Relaxed structures from a DFT study of Ti on Si's site at the C core of the basal 90° Shockley partial in SiC (P63mc)

They can include metastable forms and reference structures, such as a clean host or a free molecule. Learned potentials proposed many of the starting structures, and made any amorphous part.

The defect in the dipole's cell (C448Si447Ti), relaxed in r2SCAN:
896
Lattice="19.5304 -20.1947 -1.4829 17.7455 20.1947 1.5496 0 0 12.3107" pbc="T T T"
C 7.008 -2.974 -0.091
Si 5.329 -2.251 -0.108
C 19.103 -17.97 -0.037
Si 20.9 -17.345 -0.037
C 20.984 -15.451 -0.012
C 15.689 -15.426 -0.016
Si 17.463 -14.803 -0.01
Si 22.776 -14.825 -0.004
C 17.5 -12.909 0.012
C 22.815 -12.92 0.023
Si 15.737 -12.279 0.013
Si 21.042 -12.286 0.021
Si 26.388 -12.311 0.048
C 10.429 -10.418 0.021
C 15.738 -10.4 0.032
C 21.053 -10.391 0.04
Si 13.965 -9.784 0.033
Si 19.273 -9.761 0.041
C 8.65 -7.952 0.002
Si 10.423 -7.36 0.035
C 31.813 -5.316 0.026
Si 6.938 -4.849 -0.04
Si 28.179 -4.574 0.036
C 33.735 -2.811 -0.01
C 28.169 -2.601 0.001
Si 31.967 -2.15 -0.025
C 26.399 -10.393 0.053
Si 24.619 -9.746 0.05
C 13.945 -7.907 0.053
C 19.252 -7.864 0.061
C 24.616 -7.829 0.066
C 29.973 -7.823 0.052
Si 15.699 -7.262 0.061
Si 21.023 -7.231 0.067
Si 26.399 -7.176 0.067
C 10.419 -5.511 0.06
C 15.649 -5.378 0.088
C 20.969 -5.339 0.089
C 26.384 -5.255 0.082
Si 12.144 -4.823 0.086
Si 17.396 -4.729 0.094
Si 22.738 -4.693 0.097
C 12.091 -2.936 0.143
C 17.285 -2.836 0.121
C 22.621 -2.799 0.127
Si 15.492 -2.219 0.134
Si 20.794 -2.187 0.122
Si 26.225 -2.075 0.133
C 20.575 -0.304 0.141
Si 18.769 0.322 0.132
Si 10.33 -2.394 0.177
C 15.254 -0.334 0.158
Si 13.426 0.279 0.204
Si 24.046 0.369 0.197
C 25.84 -0.22 0.302
C 9.89 -0.561 0.463
C 8.304 -0.551 1.101
C 29.621 -0.195 1.301
C 4.434 -2.875 1.442
Si 7.89 -2.388 1.437
Si 2.71 -2.213 1.446
C 2.927 -0.317 1.409
Si 4.754 0.295 1.365
Si 31.411 0.385 1.423
C 4.936 2.187 1.43
Si 6.776 2.774 1.442
Si 18.245 -17.333 1.504
C 23.656 -15.469 1.532
C 18.328 -15.442 1.525
Si 14.833 -14.779 1.526
Si 20.11 -14.812 1.531
C 14.858 -12.896 1.548
Si 13.092 -12.275 1.55
Si 7.769 -7.349 1.534
C 7.783 -5.492 1.514
C 30.999 -2.759 1.528
Si 34.668 -2.185 1.522
Si 29.209 -2.051 1.499
C 34.879 -0.292 1.486
Si 36.682 0.333 1.497
C 31.586 2.274 1.496
Si 33.36 2.881 1.509
Si 28.166 3.019 1.524
C 6.819 4.682 1.498
C 28.178 4.867 1.539
Si 29.948 5.449 1.537
Si 10.43 10.441 1.545
C 15.8 12.31 1.529
C 21.101 12.284 1.531
Si 17.585 12.932 1.526
Si 22.873 12.888 1.532
Si 12.242 12.976 1.528
C 17.644 14.825 1.503
C 22.911 14.765 1.506
Si 14.099 15.486 1.501
Si 19.435 15.452 1.497
C 19.553 17.35 1.465
Si 17.81 17.996 1.466
C 20.152 -12.913 1.555
C 25.488 -12.942 1.579
Si 18.384 -12.284 1.555
Si 23.712 -12.293 1.568
C 13.089 -10.41 1.567
C 18.39 -10.395 1.575
C 23.725 -10.388 1.585
Si 11.315 -9.81 1.563
Si 16.615 -9.767 1.576
Si 21.943 -9.754 1.584
Si 27.291 -9.744 1.596
C 11.305 -7.949 1.573
C 16.591 -7.878 1.597
C 21.929 -7.85 1.603
C 27.296 -7.817 1.603
Si 13.057 -7.302 1.592
Si 18.354 -7.244 1.603
Si 23.707 -7.209 1.608
Si 29.08 -7.169 1.59
C 13.024 -5.428 1.62
C 18.298 -5.356 1.627
C 23.666 -5.31 1.629
C 29.093 -5.235 1.577
Si 9.546 -4.914 1.597
Si 14.756 -4.754 1.631
Si 20.056 -4.714 1.633
Si 30.924 -4.659 1.562
Si 25.446 -4.645 1.632
C 21.248 2.229 1.648
C 26.43 2.389 1.638
Si 17.701 2.837 1.644
Si 22.986 2.876 1.647
C 12.237 4.675 1.608
C 17.615 4.726 1.614
C 22.921 4.76 1.611
Si 8.624 5.295 1.567
Si 14.021 5.333 1.606
Si 19.379 5.365 1.609
Si 24.663 5.43 1.596
C 8.635 7.225 1.559
C 13.992 7.241 1.58
C 19.339 7.258 1.583
C 24.643 7.3 1.576
C 29.954 7.318 1.557
Si 12.204 7.867 1.572
Si 17.559 7.88 1.579
Si 22.869 7.894 1.578
Si 28.18 7.919 1.561
C 12.207 9.78 1.552
C 17.551 9.771 1.557
C 22.857 9.767 1.561
Si 15.777 10.408 1.551
Si 21.089 10.397 1.555
Si 26.398 10.38 1.563
C 9.558 -3.082 1.673
C 14.658 -2.861 1.667
C 19.937 -2.821 1.659
C 25.351 -2.745 1.669
Si 12.876 -2.261 1.688
Si 18.13 -2.202 1.66
Si 23.487 -2.157 1.67
C 17.92 -0.316 1.673
C 23.218 -0.279 1.722
Si 16.106 0.31 1.687
Si 21.417 0.338 1.684
C 10.51 2.092 1.659
C 15.938 2.203 1.655
Si 12.304 2.772 1.654
C 12.576 -0.377 1.77
Si 10.704 0.193 1.902
Si 26.623 0.544 1.884
Si 7.489 0.21 2.748
Si 28.832 0.547 2.805
C 5.616 -0.358 2.874
C 19.103 -17.97 3.04
Si 20.9 -17.345 3.041
Si 6.934 -4.852 3.038
C 7.006 -2.978 2.983
Si 5.329 -2.253 2.968
C 32.237 -0.263 2.975
Si 2.07 0.322 2.956
Si 34.035 0.349 3.019
C 7.683 2.109 2.971
C 2.24 2.214 2.98
C 34.205 2.239 3.046
C 29.008 2.393 3.041
Si 4.054 2.829 2.976
Si 30.767 2.942 3.043
Si 5.929 5.336 3.037
C 14.975 14.841 3.043
C 20.289 14.808 3.041
Si 22.07 15.423 3.036
Si 16.778 15.465 3.038
C 16.894 17.363 3.011
C 20.983 -15.451 3.066
C 15.689 -15.426 3.061
Si 17.463 -14.803 3.067
Si 22.776 -14.825 3.074
C 17.5 -12.909 3.09
C 22.815 -12.92 3.101
Si 15.737 -12.278 3.091
Si 21.042 -12.286 3.098
Si 26.389 -12.311 3.125
C 10.429 -10.42 3.098
C 15.738 -10.399 3.11
C 21.053 -10.391 3.118
C 26.399 -10.394 3.131
Si 13.965 -9.783 3.109
Si 19.273 -9.761 3.119
Si 24.619 -9.746 3.128
C 8.649 -7.953 3.079
C 13.945 -7.905 3.127
C 19.252 -7.865 3.139
C 24.616 -7.829 3.144
C 29.973 -7.823 3.13
Si 10.423 -7.36 3.11
Si 15.699 -7.261 3.138
Si 21.024 -7.231 3.145
Si 26.399 -7.176 3.145
C 10.416 -5.511 3.132
C 31.813 -5.316 3.104
Si 28.179 -4.574 3.114
C 33.735 -2.811 3.068
C 28.169 -2.601 3.079
Si 31.967 -2.15 3.053
Si 9.543 2.697 3.146
C 9.527 4.631 3.123
C 25.545 4.831 3.135
C 30.812 4.815 3.07
Si 11.32 5.299 3.137
Si 16.709 5.354 3.147
Si 22.03 5.381 3.146
Si 27.3 5.464 3.089
C 11.31 7.223 3.113
C 16.671 7.252 3.122
C 21.996 7.267 3.121
C 27.295 7.324 3.098
Si 9.531 7.869 3.098
Si 14.885 7.874 3.116
Si 20.22 7.883 3.118
Si 25.52 7.911 3.111
C 9.537 9.792 3.085
C 14.882 9.773 3.094
C 20.208 9.767 3.097
C 25.511 9.772 3.103
Si 13.105 10.418 3.088
Si 18.438 10.404 3.092
Si 23.738 10.386 3.096
C 13.127 12.33 3.07
C 18.458 12.3 3.068
C 23.741 12.26 3.076
Si 14.92 12.945 3.065
Si 20.235 12.919 3.066
C 15.648 -5.378 3.164
C 20.97 -5.339 3.167
C 26.384 -5.255 3.159
Si 12.142 -4.822 3.161
Si 17.395 -4.729 3.17
Si 22.739 -4.693 3.174
C 12.087 -2.935 3.212
C 17.281 -2.836 3.196
C 22.622 -2.799 3.205
Si 10.324 -2.404 3.227
Si 15.486 -2.22 3.206
Si 20.795 -2.187 3.2
Si 26.225 -2.075 3.211
C 15.255 -0.334 3.235
C 20.575 -0.304 3.219
Si 18.769 0.323 3.21
C 13.245 2.171 3.206
C 18.605 2.215 3.187
C 23.866 2.259 3.192
Si 15.019 2.819 3.188
Si 20.356 2.851 3.182
Si 25.569 2.969 3.175
C 14.935 4.711 3.152
C 20.275 4.737 3.152
Si 13.427 0.279 3.282
Si 24.046 0.369 3.275
C 25.84 -0.22 3.38
C 9.896 -0.57 3.535
C 8.307 -0.558 4.177
C 29.621 -0.195 4.379
Si 4.755 0.295 4.439
C 4.427 -2.875 4.515
Si 7.886 -2.393 4.507
Si 2.707 -2.213 4.522
C 2.927 -0.317 4.486
Si 31.411 0.385 4.5
C 4.936 2.186 4.506
Si 6.776 2.771 4.518
C 19.55 17.349 4.541
Si 17.808 17.996 4.543
C 18.004 19.892 4.518
Si 18.245 -17.333 4.582
C 23.656 -15.469 4.609
C 18.328 -15.442 4.603
Si 14.833 -14.779 4.604
Si 20.11 -14.812 4.609
C 14.858 -12.897 4.626
C 20.152 -12.913 4.633
Si 13.092 -12.276 4.627
Si 18.384 -12.284 4.633
Si 23.712 -12.293 4.646
C 13.09 -10.411 4.643
Si 11.315 -9.813 4.639
C 11.306 -7.953 4.647
Si 7.767 -7.353 4.611
C 7.78 -5.497 4.591
Si 30.924 -4.659 4.64
C 30.999 -2.759 4.606
Si 34.669 -2.185 4.6
Si 29.209 -2.051 4.577
C 34.879 -0.292 4.563
Si 36.682 0.333 4.575
C 31.586 2.274 4.574
Si 33.36 2.881 4.587
Si 28.166 3.019 4.602
C 6.819 4.679 4.574
C 28.178 4.867 4.617
Si 8.625 5.291 4.642
Si 29.948 5.448 4.615
C 8.636 7.223 4.636
C 29.954 7.317 4.635
Si 12.204 7.866 4.65
Si 28.18 7.918 4.638
C 12.207 9.78 4.63
C 17.55 9.771 4.634
C 22.856 9.766 4.638
Si 10.43 10.441 4.623
Si 15.777 10.408 4.629
Si 21.089 10.397 4.632
Si 26.398 10.378 4.64
C 15.8 12.31 4.607
C 21.1 12.283 4.609
Si 17.584 12.932 4.603
Si 22.872 12.887 4.609
Si 12.242 12.976 4.606
C 17.643 14.824 4.58
C 22.908 14.764 4.584
Si 14.099 15.486 4.579
Si 19.434 15.452 4.574
C 25.488 -12.943 4.656
C 18.39 -10.395 4.653
C 23.726 -10.388 4.662
Si 16.615 -9.767 4.653
Si 21.943 -9.754 4.662
Si 27.292 -9.745 4.673
C 16.591 -7.878 4.673
C 21.929 -7.85 4.681
C 27.296 -7.817 4.68
Si 13.057 -7.303 4.667
Si 18.354 -7.244 4.681
Si 23.707 -7.209 4.686
Si 29.08 -7.169 4.668
C 13.023 -5.429 4.694
C 18.298 -5.356 4.704
C 23.666 -5.31 4.707
C 29.093 -5.235 4.655
Si 9.544 -4.922 4.669
Si 14.755 -4.755 4.707
Si 20.056 -4.714 4.71
Si 25.446 -4.645 4.71
C 9.554 -3.09 4.716
C 14.656 -2.862 4.74
C 19.937 -2.821 4.735
C 25.351 -2.745 4.747
Si 18.13 -2.202 4.735
Si 23.487 -2.157 4.748
C 10.509 2.087 4.734
C 15.937 2.202 4.732
C 21.248 2.229 4.726
C 26.43 2.389 4.716
Si 12.303 2.77 4.731
Si 17.7 2.837 4.721
Si 22.986 2.876 4.724
C 12.236 4.673 4.686
C 17.614 4.726 4.691
C 22.921 4.76 4.688
Si 14.02 5.332 4.684
Si 19.379 5.365 4.686
Si 24.663 5.43 4.673
C 13.992 7.24 4.658
C 19.339 7.258 4.661
C 24.643 7.299 4.653
Si 17.558 7.88 4.657
Si 22.869 7.894 4.656
Si 12.872 -2.264 4.759
C 12.575 -0.38 4.847
C 17.919 -0.316 4.751
C 23.218 -0.279 4.8
Si 16.104 0.309 4.765
Si 21.417 0.338 4.762
Si 10.704 0.187 4.975
Si 26.623 0.544 4.961
Si 7.487 0.208 5.823
C 5.614 -0.358 5.949
Si 28.832 0.547 5.883
C 6.99 -2.98 6.047
Si 5.32 -2.252 6.04
Si 2.07 0.322 6.033
C 7.683 2.107 6.047
C 19.103 -17.97 6.118
Si 20.901 -17.345 6.118
C 20.984 -15.451 6.144
C 15.689 -15.426 6.139
Si 17.463 -14.803 6.145
Si 6.931 -4.855 6.114
C 33.735 -2.811 6.145
Si 31.967 -2.15 6.131
C 32.237 -0.263 6.053
Si 34.035 0.349 6.097
C 2.24 2.214 6.058
C 34.205 2.238 6.124
C 29.008 2.393 6.119
Si 4.054 2.828 6.053
Si 30.767 2.942 6.12
C 30.812 4.814 6.148
Si 5.929 5.335 6.114
C 13.127 12.33 6.147
C 18.457 12.299 6.146
Si 14.92 12.945 6.142
Si 20.234 12.918 6.143
C 14.976 14.841 6.121
C 20.287 14.807 6.118
Si 22.067 15.422 6.113
Si 16.778 15.465 6.115
C 16.894 17.363 6.089
Si 22.776 -14.826 6.152
C 17.5 -12.91 6.168
C 22.815 -12.92 6.179
Si 15.737 -12.279 6.168
Si 21.042 -12.286 6.176
Si 26.389 -12.312 6.203
C 10.429 -10.419 6.176
C 15.738 -10.4 6.187
C 21.053 -10.391 6.196
C 26.399 -10.394 6.209
Si 13.965 -9.784 6.186
Si 19.273 -9.761 6.196
Si 24.619 -9.746 6.206
C 8.648 -7.958 6.155
C 13.945 -7.907 6.203
C 19.252 -7.864 6.217
C 24.616 -7.829 6.221
C 29.973 -7.823 6.208
Si 10.423 -7.369 6.184
Si 15.699 -7.262 6.215
Si 21.023 -7.231 6.223
Si 26.399 -7.176 6.223
C 10.418 -5.527 6.2
C 15.649 -5.378 6.24
C 20.969 -5.339 6.245
C 26.384 -5.255 6.237
C 31.813 -5.316 6.182
Si 12.14 -4.829 6.236
Si 17.395 -4.729 6.247
Si 28.179 -4.574 6.192
C 28.169 -2.601 6.156
Si 9.541 2.698 6.221
C 9.526 4.631 6.2
C 14.934 4.709 6.23
C 20.275 4.737 6.23
C 25.545 4.831 6.213
Si 11.32 5.299 6.215
Si 16.709 5.353 6.225
Si 22.03 5.381 6.223
Si 27.3 5.464 6.167
C 11.31 7.222 6.191
C 16.671 7.252 6.199
C 21.995 7.266 6.198
C 27.295 7.324 6.176
Si 9.53 7.868 6.175
Si 14.885 7.873 6.194
Si 20.219 7.883 6.196
Si 25.52 7.91 6.188
C 9.537 9.791 6.162
C 14.882 9.773 6.171
C 20.207 9.767 6.174
C 25.511 9.77 6.18
Si 13.105 10.418 6.165
Si 18.438 10.403 6.169
Si 23.738 10.384 6.174
C 23.739 12.258 6.153
Si 22.738 -4.693 6.252
C 12.083 -2.942 6.283
C 17.283 -2.836 6.271
C 22.621 -2.799 6.282
Si 10.314 -2.418 6.277
Si 15.49 -2.22 6.278
Si 20.794 -2.187 6.277
Si 26.225 -2.075 6.289
C 15.251 -0.335 6.313
C 20.575 -0.304 6.297
Si 18.768 0.322 6.288
C 13.243 2.168 6.285
C 18.604 2.215 6.264
C 23.866 2.259 6.269
Si 15.018 2.817 6.266
Si 20.356 2.851 6.26
Si 25.569 2.969 6.253
Si 13.419 0.274 6.362
Si 24.046 0.369 6.353
C 25.84 -0.22 6.457
C 9.889 -0.581 6.617
C 8.297 -0.561 7.256
C 29.621 -0.195 7.457
Si 4.753 0.294 7.516
C 4.435 -2.876 7.597
Si 7.873 -2.398 7.567
Si 2.711 -2.214 7.602
C 2.927 -0.318 7.563
C 34.879 -0.292 7.641
Si 31.411 0.385 7.578
C 4.937 2.185 7.584
Si 6.777 2.772 7.595
C 19.552 17.349 7.62
Si 17.809 17.996 7.622
C 18.004 19.891 7.595
Si 18.245 -17.333 7.659
C 23.657 -15.47 7.687
C 18.328 -15.442 7.681
Si 14.833 -14.779 7.682
Si 20.11 -14.812 7.686
C 14.857 -12.896 7.704
C 20.152 -12.913 7.71
C 25.488 -12.943 7.734
Si 13.092 -12.275 7.705
Si 18.383 -12.284 7.71
Si 23.712 -12.293 7.723
C 13.089 -10.409 7.721
C 18.389 -10.395 7.731
C 23.726 -10.388 7.74
Si 11.314 -9.81 7.719
Si 16.614 -9.767 7.731
Si 21.943 -9.754 7.739
C 11.303 -7.949 7.728
Si 7.762 -7.361 7.688
Si 13.058 -7.308 7.743
Si 29.08 -7.169 7.746
C 7.769 -5.511 7.668
C 29.093 -5.235 7.732
Si 9.532 -4.946 7.728
Si 30.924 -4.659 7.718
C 9.499 -3.15 7.695
C 30.999 -2.759 7.683
Si 34.669 -2.185 7.678
Si 29.209 -2.051 7.655
Si 36.682 0.333 7.652
C 31.586 2.274 7.652
Si 33.36 2.881 7.665
Si 28.166 3.019 7.68
C 6.819 4.68 7.651
C 28.178 4.867 7.695
Si 8.626 5.291 7.721
Si 29.948 5.449 7.693
C 8.636 7.223 7.713
C 13.992 7.241 7.736
C 19.339 7.257 7.739
C 24.643 7.3 7.732
C 29.954 7.317 7.713
Si 12.204 7.867 7.727
Si 17.559 7.88 7.734
Si 22.868 7.893 7.733
Si 28.18 7.918 7.716
C 12.207 9.78 7.707
C 17.551 9.771 7.712
C 22.856 9.764 7.715
Si 10.43 10.441 7.7
Si 15.777 10.408 7.706
Si 21.088 10.396 7.71
Si 26.397 10.376 7.717
C 15.8 12.31 7.685
C 21.099 12.282 7.686
Si 17.584 12.932 7.681
Si 22.87 12.885 7.686
Si 12.242 12.976 7.684
C 17.644 14.824 7.658
C 22.905 14.762 7.66
Si 14.099 15.485 7.657
Si 19.434 15.452 7.652
Si 27.291 -9.745 7.751
C 16.59 -7.877 7.751
C 21.929 -7.85 7.758
C 27.296 -7.817 7.758
Si 18.353 -7.244 7.758
Si 23.707 -7.209 7.764
C 13.027 -5.439 7.766
C 18.296 -5.356 7.782
C 23.666 -5.31 7.784
Si 14.756 -4.757 7.782
Si 20.055 -4.714 7.788
Si 25.446 -4.645 7.787
C 14.667 -2.862 7.81
C 19.935 -2.821 7.813
C 25.351 -2.745 7.825
Si 12.88 -2.275 7.832
Si 18.127 -2.202 7.813
Si 23.487 -2.157 7.826
C 17.918 -0.317 7.828
Si 16.104 0.308 7.843
Si 21.417 0.338 7.84
C 10.507 2.097 7.808
C 15.937 2.201 7.81
C 21.248 2.229 7.804
C 26.43 2.389 7.794
Si 12.303 2.772 7.809
Si 17.7 2.837 7.799
Si 22.986 2.876 7.802
C 12.237 4.675 7.764
C 17.614 4.726 7.769
C 22.92 4.76 7.766
Si 14.021 5.333 7.762
Si 19.379 5.365 7.764
Si 24.663 5.43 7.751
C 12.559 -0.388 7.936
C 23.218 -0.279 7.878
Si 26.623 0.544 8.039
Si 10.678 0.203 8.06
Si 7.475 0.215 8.903
C 5.61 -0.359 9.027
Si 28.832 0.547 8.96
C 7.016 -2.978 9.139
Si 5.332 -2.253 9.123
C 32.237 -0.263 9.131
Si 2.071 0.322 9.111
C 7.684 2.111 9.126
C 2.24 2.213 9.135
Si 4.055 2.828 9.131
C 19.103 -17.97 9.196
Si 20.901 -17.345 9.196
C 20.984 -15.451 9.221
C 15.689 -15.426 9.217
Si 17.463 -14.803 9.223
Si 22.776 -14.826 9.229
C 17.5 -12.909 9.245
Si 15.737 -12.278 9.246
C 8.649 -7.953 9.234
Si 6.938 -4.854 9.192
C 33.735 -2.811 9.223
C 28.169 -2.601 9.234
Si 31.967 -2.15 9.208
Si 34.035 0.349 9.175
C 34.205 2.239 9.201
C 29.008 2.393 9.197
Si 30.767 2.942 9.198
C 30.812 4.815 9.226
Si 5.929 5.336 9.191
Si 27.3 5.464 9.245
C 9.537 9.792 9.24
C 14.883 9.774 9.249
Si 13.105 10.418 9.243
Si 18.438 10.404 9.247
C 13.127 12.33 9.225
C 18.458 12.299 9.224
C 23.735 12.253 9.231
Si 14.92 12.945 9.22
Si 20.234 12.918 9.221
C 14.976 14.841 9.199
C 20.289 14.807 9.196
Si 22.07 15.422 9.191
Si 16.778 15.465 9.193
C 16.894 17.363 9.167
C 22.815 -12.92 9.256
Si 21.042 -12.286 9.254
Si 26.389 -12.311 9.281
C 10.429 -10.419 9.255
C 15.737 -10.399 9.265
C 21.053 -10.391 9.273
C 26.399 -10.394 9.286
Si 13.964 -9.783 9.265
Si 19.273 -9.761 9.274
Si 24.619 -9.746 9.283
C 13.943 -7.905 9.283
C 19.251 -7.864 9.294
C 24.616 -7.829 9.299
C 29.973 -7.823 9.285
Si 10.422 -7.356 9.266
Si 15.697 -7.261 9.293
Si 21.023 -7.231 9.3
Si 26.399 -7.176 9.3
C 10.416 -5.497 9.285
C 15.646 -5.377 9.319
C 20.969 -5.339 9.322
C 26.384 -5.255 9.315
C 31.813 -5.316 9.259
Si 12.164 -4.843 9.316
Si 17.394 -4.729 9.325
Si 22.738 -4.693 9.33
Si 28.179 -4.574 9.269
Ti 10.33 -2.376 9.335
C 18.604 2.215 9.342
C 23.866 2.259 9.347
Si 9.546 2.697 9.306
Si 15.018 2.818 9.344
Si 20.356 2.851 9.337
Si 25.569 2.969 9.331
C 9.528 4.632 9.279
C 14.935 4.711 9.307
C 20.275 4.737 9.307
C 25.545 4.831 9.291
Si 11.321 5.301 9.293
Si 16.709 5.353 9.302
Si 22.03 5.381 9.301
C 11.311 7.224 9.268
C 16.671 7.252 9.277
C 21.996 7.267 9.277
C 27.295 7.324 9.254
Si 9.531 7.869 9.252
Si 14.885 7.875 9.271
Si 20.22 7.883 9.274
Si 25.52 7.911 9.266
C 20.207 9.767 9.253
C 25.511 9.771 9.259
Si 23.736 10.382 9.252
C 12.198 -2.997 9.374
C 17.279 -2.836 9.351
C 22.621 -2.799 9.36
Si 15.483 -2.222 9.361
Si 20.793 -2.187 9.355
Si 26.225 -2.075 9.366
C 15.25 -0.335 9.39
C 20.575 -0.304 9.374
Si 13.421 0.277 9.439
Si 18.768 0.322 9.365
Si 24.046 0.369 9.43
C 13.242 2.172 9.361
C 25.84 -0.22 9.535
C 9.827 -0.442 9.729
C 8.28 -0.534 10.346
C 29.621 -0.195 10.535
C 2.928 -0.317 10.642
Si 4.754 0.295 10.596
Si 18.245 -17.333 10.737
C 7.786 -5.491 10.747
C 4.437 -2.874 10.675
Si 7.89 -2.377 10.67
Si 2.712 -2.213 10.679
Si 29.209 -2.051 10.732
C 34.879 -0.292 10.719
Si 36.682 0.333 10.73
Si 31.411 0.385 10.656
C 4.937 2.186 10.662
C 31.586 2.274 10.729
Si 6.777 2.773 10.674
Si 33.36 2.881 10.742
C 6.819 4.681 10.729
C 17.644 14.825 10.736
C 22.91 14.764 10.739
Si 14.099 15.486 10.734
Si 19.435 15.452 10.73
C 19.553 17.349 10.698
Si 17.81 17.996 10.7
C 18.005 19.891 10.673
C 23.657 -15.469 10.764
C 18.328 -15.442 10.758
Si 14.833 -14.778 10.759
Si 20.11 -14.812 10.764
C 14.857 -12.896 10.781
C 20.152 -12.913 10.788
C 25.488 -12.942 10.812
Si 13.092 -12.274 10.783
Si 18.383 -12.284 10.788
Si 23.712 -12.293 10.801
C 13.089 -10.408 10.8
C 18.389 -10.395 10.808
C 23.725 -10.388 10.818
Si 11.313 -9.809 10.796
Si 16.614 -9.767 10.809
Si 21.943 -9.754 10.817
Si 27.291 -9.744 10.829
C 11.303 -7.947 10.806
C 16.59 -7.877 10.829
C 21.929 -7.85 10.836
C 27.296 -7.817 10.836
Si 7.77 -7.349 10.767
Si 13.059 -7.307 10.828
Si 18.353 -7.244 10.836
Si 23.707 -7.209 10.841
Si 29.08 -7.169 10.823
C 29.093 -5.234 10.81
Si 9.551 -4.915 10.837
Si 30.924 -4.659 10.795
C 30.999 -2.759 10.761
Si 34.669 -2.185 10.755
Si 28.166 3.019 10.757
C 12.241 4.683 10.842
C 17.614 4.726 10.846
C 22.92 4.76 10.844
C 28.178 4.867 10.773
Si 8.626 5.293 10.798
Si 14.023 5.337 10.84
Si 19.379 5.365 10.842
Si 24.663 5.43 10.829
Si 29.948 5.449 10.77
C 8.636 7.224 10.791
C 13.993 7.244 10.814
C 19.339 7.258 10.817
C 24.643 7.3 10.81
C 29.954 7.318 10.79
Si 12.205 7.868 10.805
Si 17.559 7.88 10.812
Si 22.869 7.893 10.812
Si 28.18 7.919 10.794
C 12.207 9.781 10.785
C 17.551 9.771 10.79
C 22.856 9.765 10.795
Si 10.43 10.441 10.778
Si 15.777 10.408 10.784
Si 21.089 10.397 10.788
Si 26.398 10.378 10.796
C 15.8 12.31 10.762
C 21.1 12.283 10.765
Si 17.585 12.932 10.759
Si 22.872 12.887 10.764
Si 12.242 12.976 10.761
C 13.027 -5.44 10.86
C 18.297 -5.356 10.86
C 23.666 -5.31 10.862
Si 14.756 -4.755 10.866
Si 20.055 -4.714 10.866
Si 25.446 -4.645 10.865
C 14.668 -2.86 10.909
C 19.936 -2.821 10.891
C 25.351 -2.745 10.902
Si 12.882 -2.268 10.928
Si 18.127 -2.202 10.892
Si 23.487 -2.157 10.903
C 17.919 -0.317 10.906
Si 16.104 0.308 10.919
Si 21.417 0.338 10.917
C 10.521 2.122 10.905
C 15.937 2.202 10.887
C 21.248 2.229 10.881
C 26.43 2.389 10.872
Si 12.309 2.784 10.891
Si 17.7 2.837 10.876
Si 22.986 2.876 10.88
C 9.548 -3.094 10.972
C 12.569 -0.38 11.002
C 23.218 -0.279 10.955
Si 26.623 0.544 11.116
Si 10.701 0.223 11.151
Si 7.474 0.219 11.987
Si 28.832 0.547 12.038
C 5.611 -0.356 12.11
C 32.237 -0.263 12.208
Si 2.071 0.322 12.189
C 7.684 2.116 12.206
C 2.24 2.214 12.213
Si 4.055 2.828 12.209
C 16.894 17.363 12.244
Si 34.035 0.349 12.252
C 34.205 2.239 12.279
C 29.008 2.393 12.274
Si 30.767 2.942 12.276
C 30.812 4.815 12.304
Si 5.929 5.336 12.269
Si 27.3 5.465 12.323
C 11.311 7.225 12.346
C 27.295 7.325 12.331
Si 9.53 7.87 12.331
Si 14.885 7.875 12.349
Si 25.52 7.911 12.344
C 9.537 9.792 12.318
C 14.883 9.774 12.327
C 20.208 9.767 12.33
C 25.512 9.772 12.337
Si 13.105 10.418 12.321
Si 18.438 10.404 12.325
Si 23.739 10.386 12.329
C 13.127 12.33 12.303
C 18.458 12.3 12.302
C 23.742 12.26 12.309
Si 14.92 12.945 12.298
Si 20.235 12.919 12.299
C 14.976 14.841 12.277
C 20.29 14.808 12.274
Si 22.071 15.423 12.269
Si 16.778 15.465 12.271
C 13.247 2.172 12.439
C 18.604 2.215 12.419
C 23.866 2.259 12.425
Si 9.545 2.709 12.385
Si 15.021 2.819 12.422
Si 20.356 2.851 12.415
Si 25.569 2.969 12.408
C 9.526 4.639 12.359
C 14.936 4.711 12.385
C 20.275 4.737 12.385
C 25.545 4.831 12.369
Si 11.321 5.303 12.37
Si 16.71 5.354 12.38
Si 22.03 5.381 12.379
C 16.671 7.253 12.355
C 21.995 7.267 12.354
Si 20.22 7.883 12.352
C 18.005 19.892 13.751
